Relaxed crystal structures

MgZnTe2 (Pna21), relaxed in r2SCAN+rVV10:
{"group": "Pna2_1", "cell": {"a": 7.645, "b": 8.867, "c": 7.255}, "sites": [["Zn", "4a", 0.0796, 0.1259, 0], ["Mg", "4a", 0.0862, 0.6234, -0.0015], ["Te", "4a", 0.0734, 0.1169, 0.3645], ["Te", "4a", 0.0926, 0.6338, 0.3827]]}

BaMgTe2 (P21/c), relaxed in r2SCAN+rVV10:
{"group": "P2_1/c", "cell": {"a": 8.125, "b": 8.868, "c": 8.243, "beta": 98.01}, "sites": [["Ba", "4e", 0.31, 0.0727, 0.1952], ["Mg", "4e", 0.1698, 0.6716, 0.2226], ["Te", "4e", 0.0866, 0.3813, 0.2929], ["Te", "4e", 0.6104, 0.2731, 0.0043]]}
